Relaxed crystal structures

Cu4MnSe4 (C2/m), relaxed in r2SCAN:
{"group": "C2/m", "cell": {"a": 6.677, "b": 4.083, "c": 12.185, "beta": 98.38}, "sites": [["Cu", "4i", 0.262, 0, 0.7881], ["Cu", "4i", 0.316, 0, 0.3372], ["Mn", "2a", 0, 0, 0], ["Se", "4i", 0.0147, 0, 0.6124], ["Se", "4i", 0.376, 0, 0.1254]]}

Cu4MnSe4 (I-42m), relaxed in HSEsol:
{"group": "I-42m", "cell": {"a": 5.544, "c": 11.207}, "sites": [["Cu", "4c", 0, 0.5, 0], ["Cu", "4e", 0, 0, 0.2431], ["Mn", "2a", 0, 0, 0], ["Se", "8i", 0.2437, 0.2437, 0.3738]]}

Sr2CuCrO3S (P4/nmm), relaxed in HSEsol:
{"group": "P4/nmm", "origin": 2, "cell": {"a": 3.867, "c": 15.132}, "sites": [["Sr", "2c", 0.25, 0.25, 0.1855], ["Sr", "2c", 0.25, 0.25, 0.4123], ["Cu", "2a", 0.75, 0.25, 0], ["Cr", "2c", 0.25, 0.25, 0.6952], ["O", "2c", 0.25, 0.25, 0.5722], ["O", "4f", 0.75, 0.25, 0.2892], ["S", "2c", 0.25, 0.25, 0.9075]]}
